Relaxed structures from a DFT study of the reaction O-H* + AlEt3 → O-AlEt2* + C2H6 (first ligand exchange) on amorphous HfO2 with 6.7 OH per nm²

They can include metastable forms and reference structures, such as a clean host or a free molecule. Learned potentials proposed many of the starting structures, and made any amorphous part.

A slab (AlC6H29Hf28O63), relaxed in r2SCAN+rVV10 with the first 49 atoms held:
127
Lattice="11.0452 0 0 -0.3012 10.8186 0 0 0 30" pbc="T T F"
H 3.936 6.808 6
O 4.147 7.473 6.655
H 0.503 1.544 7.021
H 2.618 3.776 7.005
O 1.034 0.885 7.479
O 1.971 3.436 7.627
H 6.892 8.544 7.691
O 1.544 9.102 7.87
O 9.528 8.735 8.066
Hf 3.057 7.979 8.209
H 4.377 10.627 8.22
O 2.018 6.307 8.3
O 4.565 9.685 8.312
O 6.901 8.257 8.61
Hf -0.088 9.996 8.559
O 10.165 4.413 8.75
Hf 2.333 1.742 8.914
O 4.261 1.958 8.916
Hf 1.026 4.792 8.981
H 6.879 6.044 8.958
O 9.872 0.572 9.287
O 6.962 5.309 9.578
O 7.571 2.533 9.751
Hf 8.725 8.243 9.782
O 1.72 0.124 9.932
Hf 5.617 9.168 10.042
O 1.548 3.061 10.13
Hf 8.717 4.309 10.109
O 3.958 7.954 10.117
Hf 5.618 2.347 10.356
O 9.403 6.454 10.389
O 10.53 9.066 10.431
O 5.564 0.263 10.567
Hf 8.797 1.012 10.78
O 7.66 9.826 10.836
O 0.983 5.385 10.872
O 5.046 4.194 10.951
O 6.887 7.56 10.973
O 9.74 2.813 11.216
Hf 6.206 5.764 11.69
O 1.466 8.172 11.661
Hf 0.733 10.249 11.7
Hf -0.152 6.857 11.828
Hf 0.517 3.438 11.92
O 7.726 4.499 11.956
O 4.279 2.079 12.061
O 6.846 1.814 12.203
Hf 3.387 7.977 12.179
O 5.192 9.052 12.168
O 9.962 0.172 12.26
O 0.988 1.484 12.343
O 4.173 6.119 12.337
Hf 5.157 0.299 12.637
O 10.289 5.042 12.589
O 2.793 10.189 12.553
Hf 4.033 3.979 12.798
O 9.404 8.104 12.813
Hf 7.379 8.681 12.756
O 2.076 3.945 13.151
O 6.762 6.874 13.459
O 6.702 10.452 13.496
Hf 7.482 3.137 13.591
O 5.801 4.297 13.588
O 0.447 9.912 13.73
O 0.406 6.868 13.907
Hf 10.778 1.063 13.985
O -0.073 3.154 14.202
O 3.011 8.125 14.249
O 8.852 1.734 14.282
O 4.456 0.116 14.537
Hf 10.258 5.15 14.572
O 8.3 4.715 14.817
H 5.731 5.001 14.841
Hf 10.161 8.611 14.757
Hf 2.253 10.097 14.762
O 7.902 8.731 14.898
O 6.533 1.884 15.022
O 3.892 2.868 15.032
O 3.22 5.258 15.036
O 1.551 1.234 15.067
Hf 1.86 3.324 15.125
Hf 7.885 0.151 15.154
Hf 7.501 6.64 15.377
Hf 1.914 6.821 15.378
O 9.599 10.518 15.384
O 9.525 6.836 15.613
O 0.772 5.03 15.808
O 5.821 5.443 15.766
O 0.986 8.642 15.86
Hf 4.878 1.431 16.019
O 3.104 10.777 16.689
O 6.529 0.069 16.758
Hf 4.179 4.813 16.796
O 2.491 3.503 17.157
O 2.916 6.508 17.2
O 7.075 7.165 17.288
H 6.027 10.099 17.278
H 2.843 -0.001 17.469
O 5.114 2.962 17.469
H 1.863 3.867 17.794
H 7.702 7.596 17.873
H 2.992 7.006 18.03
H 4.789 8.691 18.008
H 5.956 6.258 18.067
H 5.781 3.077 18.151
O 5.208 5.669 18.373
C 4.733 8.961 19.07
H 4.424 10.013 19.127
H 2.764 8.144 19.436
H 2.063 5.118 19.482
H 5.75 8.903 19.47
C 3.789 8.008 19.82
H 3.158 3.791 19.851
H 7.576 5.972 19.945
Al 4.429 6.096 20.012
C 2.891 4.817 20.144
H 7.213 7.496 20.747
C 7.251 6.412 20.895
H 3.699 8.353 20.86
C 5.888 5.855 21.333
H 5.996 4.781 21.541
C 2.358 4.796 21.589
H 8.051 6.224 21.62
H 1.499 4.131 21.724
H 2.042 5.793 21.91
H 3.132 4.47 22.289
H 5.613 6.297 22.299

A slab (AlC6H29Hf28O63), relaxed in r2SCAN+rVV10 with the first 49 atoms held:
127
Lattice="11.0452 0 0 -0.3012 10.8186 0 0 0 30" pbc="T T F"
H 3.936 6.808 6
O 4.147 7.473 6.655
H 0.503 1.544 7.021
H 2.618 3.776 7.005
O 1.034 0.885 7.479
O 1.971 3.436 7.627
H 6.892 8.544 7.691
O 1.544 9.102 7.87
O 9.528 8.735 8.066
Hf 3.057 7.979 8.209
H 4.377 10.627 8.22
O 2.018 6.307 8.3
O 4.565 9.685 8.312
O 6.901 8.257 8.61
Hf -0.088 9.996 8.559
O 10.165 4.413 8.75
Hf 2.333 1.742 8.914
O 4.261 1.958 8.916
Hf 1.026 4.792 8.981
H 6.879 6.044 8.958
O 9.872 0.572 9.287
O 6.962 5.309 9.578
O 7.571 2.533 9.751
Hf 8.725 8.243 9.782
O 1.72 0.124 9.932
Hf 5.617 9.168 10.042
O 1.548 3.061 10.13
Hf 8.717 4.309 10.109
O 3.958 7.954 10.117
Hf 5.618 2.347 10.356
O 9.403 6.454 10.389
O 10.53 9.066 10.431
O 5.564 0.263 10.567
Hf 8.797 1.012 10.78
O 7.66 9.826 10.836
O 0.983 5.385 10.872
O 5.046 4.194 10.951
O 6.887 7.56 10.973
O 9.74 2.813 11.216
Hf 6.206 5.764 11.69
O 1.466 8.172 11.661
Hf 0.733 10.249 11.7
Hf -0.152 6.857 11.828
Hf 0.517 3.438 11.92
O 7.726 4.499 11.956
O 4.279 2.079 12.061
O 6.846 1.814 12.203
Hf 3.387 7.977 12.179
O 5.192 9.052 12.168
O 9.96 0.168 12.261
O 0.983 1.48 12.341
O 4.171 6.116 12.331
O 2.797 10.183 12.549
Hf 5.15 0.298 12.637
O 10.292 5.039 12.588
Hf 4.025 3.994 12.776
O 9.404 8.1 12.808
Hf 7.379 8.685 12.754
O 2.08 3.904 13.157
O 6.753 6.874 13.457
O 6.693 10.452 13.501
Hf 7.477 3.128 13.6
O 5.785 4.271 13.588
O 0.451 9.91 13.731
O 0.404 6.867 13.905
Hf 10.784 1.062 13.987
O -0.075 3.152 14.215
O 3.02 8.123 14.246
O 8.853 1.726 14.27
O 4.434 0.163 14.531
Hf 10.25 5.148 14.571
O 8.292 4.712 14.809
H 5.726 4.99 14.835
Hf 10.165 8.604 14.756
Hf 2.255 10.097 14.765
O 7.906 8.732 14.886
O 3.211 5.233 15.012
O 1.564 1.229 15.069
O 6.55 1.877 15.065
Hf 7.893 0.143 15.152
O 3.901 2.885 15.182
Hf 1.861 3.326 15.15
Hf 7.487 6.641 15.371
Hf 1.925 6.811 15.371
O 9.607 10.514 15.384
O 9.512 6.833 15.613
O 0.763 5.041 15.806
O 5.818 5.429 15.758
O 0.99 8.629 15.858
Hf 4.903 1.393 16.072
O 3.133 10.713 16.697
Hf 4.186 4.74 16.782
O 6.232 10.814 16.752
O 2.41 3.565 17.202
O 2.935 6.466 17.179
H 6.036 9.988 17.21
O 7.01 7.226 17.255
O 5.063 2.897 17.541
H 2.616 10.672 17.507
H 1.762 4.047 17.729
H 7.635 7.657 17.843
H 5.94 6.223 18.02
H 3.042 6.981 17.986
O 5.23 5.604 18.347
H 4.558 8.468 18.26
H 5.576 2.988 18.355
H 3.13 8.55 19.297
C 4.217 8.712 19.274
H 4.355 9.795 19.399
H 6.914 3.586 19.556
H 2.202 5.672 19.676
H 2.944 4.093 19.801
Al 4.797 5.883 20.145
C 2.953 5.102 20.244
C 4.937 7.87 20.333
H 6.006 8.131 20.323
H 5.523 2.87 20.409
C 6.439 3.461 20.54
H 7.122 2.839 21.127
C 6.137 4.827 21.168
H 7.078 5.384 21.273
H 4.592 8.177 21.328
C 2.479 4.99 21.704
H 1.474 4.567 21.804
H 5.785 4.674 22.196
H 2.462 5.969 22.192
H 3.153 4.361 22.29

A slab (AlC6H29Hf28O63), relaxed in r2SCAN+rVV10 with the first 49 atoms held:
127
Lattice="11.0452 0 0 -0.3012 10.8186 0 0 0 30" pbc="T T F"
H 3.936 6.808 6
O 4.147 7.473 6.655
H 0.503 1.544 7.021
H 2.618 3.776 7.005
O 1.034 0.885 7.479
O 1.971 3.436 7.627
H 6.892 8.544 7.691
O 1.544 9.102 7.87
O 9.528 8.735 8.066
Hf 3.057 7.979 8.209
H 4.377 10.627 8.22
O 2.018 6.307 8.3
O 4.565 9.685 8.312
O 6.901 8.257 8.61
Hf -0.088 9.996 8.559
O 10.165 4.413 8.75
Hf 2.333 1.742 8.914
O 4.261 1.958 8.916
Hf 1.026 4.792 8.981
H 6.879 6.044 8.958
O 9.872 0.572 9.287
O 6.962 5.309 9.578
O 7.571 2.533 9.751
Hf 8.725 8.243 9.782
O 1.72 0.124 9.932
Hf 5.617 9.168 10.042
O 1.548 3.061 10.13
Hf 8.717 4.309 10.109
O 3.958 7.954 10.117
Hf 5.618 2.347 10.356
O 9.403 6.454 10.389
O 10.53 9.066 10.431
O 5.564 0.263 10.567
Hf 8.797 1.012 10.78
O 7.66 9.826 10.836
O 0.983 5.385 10.872
O 5.046 4.194 10.951
O 6.887 7.56 10.973
O 9.74 2.813 11.216
Hf 6.206 5.764 11.69
O 1.466 8.172 11.661
Hf 0.733 10.249 11.7
Hf -0.152 6.857 11.828
Hf 0.517 3.438 11.92
O 7.726 4.499 11.956
O 4.279 2.079 12.061
O 6.846 1.814 12.203
Hf 3.387 7.977 12.179
O 5.192 9.052 12.168
O 9.961 0.166 12.26
O 0.984 1.479 12.34
O 4.171 6.116 12.328
Hf 5.153 0.299 12.637
O 10.293 5.039 12.59
O 2.797 10.182 12.55
Hf 4.023 3.997 12.772
O 9.407 8.099 12.807
Hf 7.381 8.685 12.753
O 2.081 3.894 13.156
O 6.754 6.876 13.459
O 6.694 10.453 13.496
Hf 7.478 3.13 13.601
O 5.784 4.269 13.582
O 0.453 9.909 13.731
O 0.404 6.866 13.911
Hf 10.785 1.062 13.986
O -0.075 3.152 14.215
O 3.019 8.121 14.248
O 8.856 1.728 14.263
O 4.436 0.157 14.532
Hf 10.245 5.149 14.574
O 8.289 4.715 14.809
H 5.73 4.998 14.817
Hf 10.166 8.603 14.757
Hf 2.257 10.091 14.762
O 7.913 8.739 14.879
O 3.208 5.233 14.995
Hf 7.899 0.143 15.146
O 1.566 1.231 15.07
O 6.554 1.878 15.069
Hf 1.86 3.322 15.148
O 3.905 2.887 15.193
Hf 7.48 6.654 15.378
Hf 1.925 6.809 15.381
O 9.611 10.517 15.383
O 9.506 6.835 15.618
O 5.818 5.433 15.742
O 0.759 5.038 15.809
O 0.99 8.628 15.858
Hf 4.91 1.382 16.074
O 3.127 10.71 16.704
O 6.23 10.786 16.732
Hf 4.193 4.715 16.753
H 6.056 9.93 17.145
O 2.393 3.584 17.213
O 2.939 6.441 17.185
O 6.947 7.283 17.232
O 5.037 2.872 17.545
H 2.558 10.738 17.479
H 1.716 4.117 17.646
H 7.575 7.636 17.869
H 5.875 6.234 18.027
H 2.953 6.817 18.073
O 5.22 5.552 18.334
H 5.391 2.937 18.444
H 7.986 5.884 19.435
H 2.441 5.522 19.825
H 6.212 3.183 20.113
H 3.046 7.155 20.065
Al 5.015 5.482 20.192
H 4.477 2.916 20.304
H 6.341 7.668 20.335
C 3.134 6.12 20.441
C 7.874 6.14 20.496
C 5.311 3.552 20.637
H 8.682 6.838 20.745
C 6.471 6.684 20.812
H 8.073 5.218 21.05
C 2.63 6.094 21.892
H 6.402 6.891 21.886
H 1.614 6.483 22.009
C 5.529 3.321 22.142
H 2.63 5.074 22.286
H 5.735 2.277 22.398
H 6.366 3.917 22.515
H 3.278 6.684 22.546
H 4.65 3.622 22.717

A slab (AlC6H29Hf28O63), relaxed in r2SCAN+rVV10 with the first 49 atoms held:
127
Lattice="11.0452 0 0 -0.3012 10.8186 0 0 0 30" pbc="T T F"
H 3.936 6.808 6
O 4.146 7.474 6.655
H 0.503 1.544 7.021
H 2.618 3.776 7.006
O 1.034 0.885 7.479
O 1.971 3.436 7.627
H 6.892 8.544 7.691
O 1.544 9.102 7.87
O 9.528 8.735 8.066
Hf 3.057 7.979 8.209
H 4.377 10.627 8.22
O 2.018 6.307 8.3
O 4.565 9.685 8.312
O 6.901 8.256 8.61
Hf -0.088 9.996 8.558
O 10.165 4.413 8.75
Hf 2.333 1.742 8.914
O 4.261 1.958 8.916
Hf 1.026 4.792 8.981
H 6.879 6.044 8.958
O 9.872 0.572 9.287
O 6.962 5.309 9.578
O 7.57 2.533 9.751
Hf 8.725 8.243 9.782
O 1.72 0.124 9.932
Hf 5.617 9.168 10.042
O 1.548 3.061 10.13
Hf 8.717 4.309 10.109
O 3.958 7.954 10.117
Hf 5.618 2.347 10.356
O 9.403 6.454 10.39
O 10.53 9.066 10.431
O 5.564 0.263 10.567
Hf 8.797 1.012 10.78
O 7.66 9.826 10.836
O 0.983 5.385 10.872
O 5.046 4.194 10.951
O 6.887 7.56 10.973
O 9.74 2.813 11.216
Hf 6.206 5.764 11.69
O 1.466 8.172 11.661
Hf 0.732 10.249 11.7
Hf -0.152 6.857 11.828
Hf 0.517 3.438 11.92
O 7.726 4.499 11.956
O 4.279 2.08 12.061
O 6.846 1.814 12.203
Hf 3.387 7.977 12.179
O 5.192 9.052 12.168
O 9.961 0.17 12.253
O 0.985 1.478 12.333
O 4.171 6.114 12.324
Hf 5.16 0.3 12.64
O 10.294 5.037 12.586
O 2.797 10.182 12.555
Hf 4.018 4.005 12.756
O 9.406 8.099 12.826
Hf 7.395 8.686 12.756
O 2.084 3.872 13.162
O 6.753 6.866 13.458
O 6.704 10.451 13.493
Hf 7.47 3.123 13.601
O 5.766 4.255 13.592
O 0.447 9.901 13.732
O 0.409 6.857 13.914
Hf 10.786 1.066 13.978
O -0.072 3.15 14.22
O 3.031 8.11 14.242
O 8.852 1.736 14.267
O 4.444 0.144 14.539
Hf 10.245 5.139 14.571
O 8.278 4.705 14.794
H 5.735 4.944 14.847
Hf 10.174 8.603 14.811
Hf 2.252 10.09 14.759
O 7.891 8.728 14.899
O 6.532 1.862 15.042
O 3.2 5.203 15.002
Hf 7.902 0.146 15.15
O 1.57 1.226 15.065
Hf 1.861 3.326 15.165
O 3.898 2.874 15.294
O 9.608 10.534 15.348
Hf 7.469 6.635 15.352
Hf 1.941 6.8 15.367
O 9.482 6.803 15.582
O 0.755 5.039 15.82
O 5.833 5.385 15.771
O 1.014 8.628 15.853
Hf 4.917 1.35 16.088
O 3.127 10.695 16.708
O 6.593 0.046 16.787
Hf 4.194 4.687 16.787
H 9.208 8.982 17.068
O 2.38 3.588 17.245
O 2.974 6.469 17.162
O 6.887 7.287 17.246
H 6.235 10.117 17.398
H 2.565 10.694 17.488
O 5.106 2.859 17.578
H 6.131 6.752 17.598
H 1.704 4.122 17.677
H 10.244 7.827 17.886
H 7.752 4.743 18.017
H 3.184 6.953 17.966
C 9.507 8.618 18.064
H 9.418 5.246 18.221
H 5.709 2.899 18.323
H -0.026 10.197 18.261
O 5.021 5.594 18.402
H 4.799 8.933 18.384
C 8.516 4.963 18.776
Al 7.82 7.835 18.793
C 10.163 9.782 18.807
H 5.675 5.256 19.018
H 9.46 10.603 18.978
H 8.74 4.016 19.282
C 5.085 8.927 19.445
H 6.845 10.197 19.356
C 6.591 9.167 19.648
C 8.078 6.087 19.73
H 4.791 7.945 19.826
H 10.525 9.47 19.791
H 4.456 9.672 19.945
H 7.192 5.772 20.303
H 8.852 6.214 20.498
H 6.8 9.151 20.726

A slab (AlC4H23Hf28O63), relaxed in r2SCAN+rVV10 with the first 49 atoms held:
119
Lattice="11.0452 0 0 -0.3012 10.8186 0 0 0 30" pbc="T T F"
H 3.936 6.808 6
O 4.147 7.473 6.655
H 0.503 1.544 7.021
H 2.618 3.776 7.005
O 1.034 0.885 7.479
O 1.971 3.436 7.627
H 6.892 8.544 7.691
O 1.544 9.102 7.87
O 9.528 8.735 8.066
Hf 3.057 7.979 8.209
H 4.377 10.627 8.22
O 2.018 6.307 8.3
O 4.565 9.685 8.312
O 6.901 8.257 8.61
Hf -0.088 9.996 8.559
O 10.165 4.413 8.75
Hf 2.333 1.742 8.914
O 4.261 1.958 8.916
Hf 1.026 4.792 8.981
H 6.879 6.044 8.958
O 9.872 0.572 9.287
O 6.962 5.309 9.578
O 7.571 2.533 9.751
Hf 8.725 8.243 9.782
O 1.72 0.124 9.932
Hf 5.617 9.168 10.042
O 1.548 3.061 10.13
Hf 8.717 4.309 10.109
O 3.958 7.954 10.117
Hf 5.618 2.347 10.356
O 9.403 6.454 10.389
O 10.53 9.066 10.431
O 5.564 0.263 10.567
Hf 8.797 1.012 10.78
O 7.66 9.826 10.836
O 0.983 5.385 10.872
O 5.046 4.194 10.951
O 6.887 7.56 10.973
O 9.74 2.813 11.216
Hf 6.206 5.764 11.69
O 1.466 8.172 11.661
Hf 0.733 10.249 11.7
Hf -0.152 6.857 11.828
Hf 0.517 3.438 11.92
O 7.726 4.499 11.956
O 4.279 2.079 12.061
O 6.846 1.814 12.203
Hf 3.387 7.977 12.179
O 5.192 9.052 12.168
O 9.971 0.159 12.253
O 0.986 1.48 12.343
O 4.171 6.117 12.326
Hf 5.158 0.302 12.645
O 10.299 5.043 12.601
O 2.797 10.182 12.553
Hf 4.023 3.993 12.778
O 9.413 8.097 12.818
Hf 7.385 8.685 12.755
O 2.076 3.887 13.146
O 6.764 6.878 13.46
O 6.702 10.449 13.501
Hf 7.486 3.134 13.591
O 5.791 4.282 13.574
O 0.461 9.908 13.736
O 0.418 6.865 13.919
Hf 10.786 1.058 13.983
O 8.859 1.723 14.229
O -0.078 3.153 14.222
O 3.028 8.123 14.253
O 4.436 0.172 14.532
Hf 10.252 5.152 14.588
O 8.294 4.72 14.805
H 5.75 5.02 14.781
Hf 10.177 8.605 14.764
Hf 2.273 10.109 14.76
O 7.917 8.738 14.893
O 6.558 1.879 15.045
O 3.196 5.223 14.961
Hf 7.904 0.156 15.149
O 1.566 1.229 15.071
Hf 1.849 3.317 15.133
O 3.902 2.897 15.151
Hf 7.487 6.662 15.381
Hf 1.941 6.813 15.379
O 9.616 10.519 15.383
O 9.516 6.838 15.631
O 5.822 5.452 15.716
O 0.771 5.041 15.826
O 1.003 8.623 15.872
Hf 4.932 1.418 16.1
H 8.367 2.508 16.685
Hf 4.218 4.642 16.672
O 3.133 10.749 16.714
O 6.218 10.778 16.719
H 6.009 9.911 17.089
O 2.414 3.549 17.197
O 3.049 6.419 17.169
O 6.928 7.258 17.251
H 2.836 0.005 17.464
O 5.175 2.908 17.47
H 9.865 2.749 17.576
H 1.739 4.081 17.634
C 8.779 2.63 17.691
H 8.295 4.726 17.79
H 7.565 7.732 17.793
H 3.174 6.895 17.993
H 8.621 1.693 18.237
H 5.888 6.06 18.167
C 8.107 3.823 18.388
O 5.32 5.287 18.391
Al 6.164 3.684 18.787
H 8.621 4.009 19.342
H 5.582 0.833 19.737
H 7.11 1.276 20.479
C 5.628 2.888 20.499
C 6.026 1.404 20.561
H 4.542 2.977 20.635
H 6.071 3.416 21.351
H 5.718 0.911 21.488

A slab (AlC4H23Hf28O63), relaxed in r2SCAN+rVV10 with the first 49 atoms held:
119
Lattice="11.0452 0 0 -0.3012 10.8186 0 0 0 30" pbc="T T F"
H 3.936 6.808 6
O 4.147 7.473 6.655
H 0.503 1.544 7.021
H 2.618 3.776 7.005
O 1.034 0.885 7.479
O 1.971 3.436 7.627
H 6.892 8.544 7.691
O 1.544 9.102 7.87
O 9.528 8.735 8.066
Hf 3.057 7.979 8.209
H 4.377 10.627 8.22
O 2.018 6.307 8.3
O 4.565 9.685 8.312
O 6.901 8.257 8.61
Hf -0.088 9.996 8.559
O 10.165 4.413 8.75
Hf 2.333 1.742 8.914
O 4.261 1.958 8.916
Hf 1.026 4.792 8.981
H 6.879 6.044 8.958
O 9.872 0.572 9.287
O 6.962 5.309 9.578
O 7.571 2.533 9.751
Hf 8.725 8.243 9.782
O 1.72 0.124 9.932
Hf 5.617 9.168 10.042
O 1.548 3.061 10.13
Hf 8.717 4.309 10.109
O 3.958 7.954 10.117
Hf 5.618 2.347 10.356
O 9.403 6.454 10.389
O 10.53 9.066 10.431
O 5.564 0.263 10.567
Hf 8.797 1.012 10.78
O 7.66 9.826 10.836
O 0.983 5.385 10.872
O 5.046 4.194 10.951
O 6.887 7.56 10.973
O 9.74 2.813 11.216
Hf 6.206 5.764 11.69
O 1.466 8.172 11.661
Hf 0.733 10.249 11.7
Hf -0.152 6.857 11.828
Hf 0.517 3.438 11.92
O 7.726 4.499 11.956
O 4.279 2.079 12.061
O 6.846 1.814 12.203
Hf 3.387 7.977 12.179
O 5.192 9.052 12.168
O 9.965 0.161 12.259
O 0.984 1.478 12.343
O 4.17 6.117 12.325
Hf 5.149 0.3 12.644
O 10.301 5.042 12.596
O 2.799 10.183 12.553
Hf 4.022 3.997 12.775
O 9.41 8.095 12.82
Hf 7.38 8.683 12.757
O 2.078 3.883 13.143
O 6.75 6.879 13.459
O 6.698 10.451 13.5
Hf 7.484 3.131 13.595
O 5.789 4.274 13.576
O 0.461 9.907 13.736
O 0.42 6.866 13.915
Hf 10.786 1.057 13.985
O -0.077 3.153 14.222
O 8.86 1.726 14.252
O 3.031 8.123 14.251
O 4.439 0.177 14.537
Hf 10.255 5.155 14.581
O 8.293 4.736 14.766
H 5.75 5.003 14.793
Hf 10.178 8.601 14.764
Hf 2.274 10.107 14.762
O 7.909 8.732 14.896
O 3.202 5.217 14.958
Hf 7.9 0.15 15.146
O 1.568 1.227 15.07
O 6.571 1.889 15.081
Hf 1.85 3.317 15.132
O 3.909 2.895 15.169
Hf 7.489 6.65 15.378
Hf 1.948 6.808 15.379
O 9.612 10.513 15.383
O 9.517 6.836 15.629
O 5.83 5.427 15.73
O 0.775 5.048 15.816
O 1.005 8.619 15.87
Hf 4.931 1.412 16.117
Hf 4.216 4.625 16.68
O 3.134 10.734 16.716
O 6.233 10.78 16.735
H 8.215 3.19 16.936
H 6.034 9.916 17.115
O 2.391 3.553 17.187
O 3.055 6.41 17.166
O 6.97 7.194 17.275
O 5.081 2.86 17.54
H 2.54 10.802 17.47
H 1.724 4.085 17.636
H 8.575 4.755 17.637
C 8.614 3.677 17.831
H 7.611 7.667 17.811
H 9.677 3.409 17.907
H 3.176 6.873 17.997
H 5.923 5.98 18.197
O 5.3 5.25 18.409
Al 5.854 3.588 19.027
C 7.807 3.313 19.081
H 7.953 2.246 19.307
H 2.849 2.836 19.73
H 8.223 3.832 19.954
H 3.118 4.483 20.277
C 3.308 3.432 20.523
C 4.812 3.15 20.636
H 4.963 2.094 20.901
H 2.759 3.221 21.446
H 5.223 3.707 21.488

A slab (AlC4H23Hf28O63), relaxed in r2SCAN+rVV10 with the first 49 atoms held:
119
Lattice="11.0452 0 0 -0.3012 10.8186 0 0 0 30" pbc="T T F"
H 3.936 6.808 6
O 4.147 7.473 6.655
H 0.503 1.544 7.021
H 2.618 3.776 7.005
O 1.034 0.885 7.479
O 1.971 3.436 7.627
H 6.892 8.544 7.691
O 1.544 9.102 7.87
O 9.528 8.735 8.066
Hf 3.057 7.979 8.209
H 4.377 10.627 8.22
O 2.018 6.307 8.3
O 4.565 9.685 8.312
O 6.901 8.257 8.61
Hf -0.088 9.996 8.559
O 10.165 4.413 8.75
Hf 2.333 1.742 8.914
O 4.261 1.958 8.916
Hf 1.026 4.792 8.981
H 6.879 6.044 8.958
O 9.872 0.572 9.287
O 6.962 5.309 9.578
O 7.571 2.533 9.751
Hf 8.725 8.243 9.782
O 1.72 0.124 9.932
Hf 5.617 9.168 10.042
O 1.548 3.061 10.13
Hf 8.717 4.309 10.109
O 3.958 7.954 10.117
Hf 5.618 2.347 10.356
O 9.403 6.454 10.389
O 10.53 9.066 10.431
O 5.564 0.263 10.567
Hf 8.797 1.012 10.78
O 7.66 9.826 10.836
O 0.983 5.385 10.872
O 5.046 4.194 10.951
O 6.887 7.56 10.973
O 9.74 2.813 11.216
Hf 6.206 5.764 11.69
O 1.466 8.172 11.661
Hf 0.733 10.249 11.7
Hf -0.152 6.857 11.828
Hf 0.517 3.438 11.92
O 7.726 4.499 11.956
O 4.279 2.079 12.061
O 6.846 1.814 12.203
Hf 3.387 7.977 12.179
O 5.192 9.052 12.168
O 9.965 0.162 12.259
O 0.983 1.478 12.343
O 4.17 6.117 12.326
Hf 5.151 0.301 12.643
O 10.3 5.042 12.597
O 2.798 10.183 12.552
Hf 4.023 3.995 12.779
O 9.41 8.096 12.82
Hf 7.381 8.682 12.756
O 2.077 3.883 13.144
O 6.754 6.878 13.459
O 6.699 10.45 13.5
Hf 7.485 3.132 13.594
O 5.791 4.277 13.579
O 0.461 9.908 13.736
O 0.42 6.866 13.915
Hf 10.786 1.057 13.985
O -0.077 3.153 14.222
O 8.861 1.728 14.254
O 3.03 8.125 14.251
O 4.437 0.176 14.533
Hf 10.256 5.154 14.582
O 8.295 4.734 14.774
H 5.757 5.009 14.789
Hf 10.178 8.603 14.764
Hf 2.274 10.108 14.762
O 7.909 8.732 14.898
O 3.201 5.221 14.952
Hf 7.899 0.152 15.145
O 1.568 1.228 15.072
O 6.568 1.884 15.069
Hf 1.851 3.315 15.132
O 3.905 2.895 15.153
Hf 7.493 6.655 15.381
Hf 1.945 6.811 15.376
O 9.612 10.515 15.383
O 9.521 6.837 15.63
O 5.832 5.439 15.727
O 0.776 5.046 15.819
O 1.004 8.62 15.87
Hf 4.93 1.412 16.109
Hf 4.219 4.635 16.667
O 3.142 10.731 16.713
O 6.233 10.789 16.736
H 8.186 3.179 16.999
H 6.031 9.928 17.122
O 2.4 3.561 17.195
O 3.057 6.42 17.158
O 6.973 7.192 17.279
O 5.105 2.883 17.498
H 2.574 10.787 17.487
H 1.724 4.105 17.616
H 8.533 4.753 17.684
H 7.613 7.671 17.813
C 8.574 3.678 17.892
H 9.636 3.415 17.983
H 3.184 6.884 17.988
H 5.905 5.974 18.221
O 5.27 5.253 18.429
Al 5.802 3.58 19.028
C 7.755 3.328 19.139
H 3.272 1.758 19.32
H 7.904 2.264 19.382
H 4.664 0.844 19.894
H 8.157 3.861 20.01
C 3.949 1.627 20.171
C 4.658 2.95 20.508
H 3.901 3.703 20.761
H 3.355 1.233 21.001
H 5.247 2.82 21.424
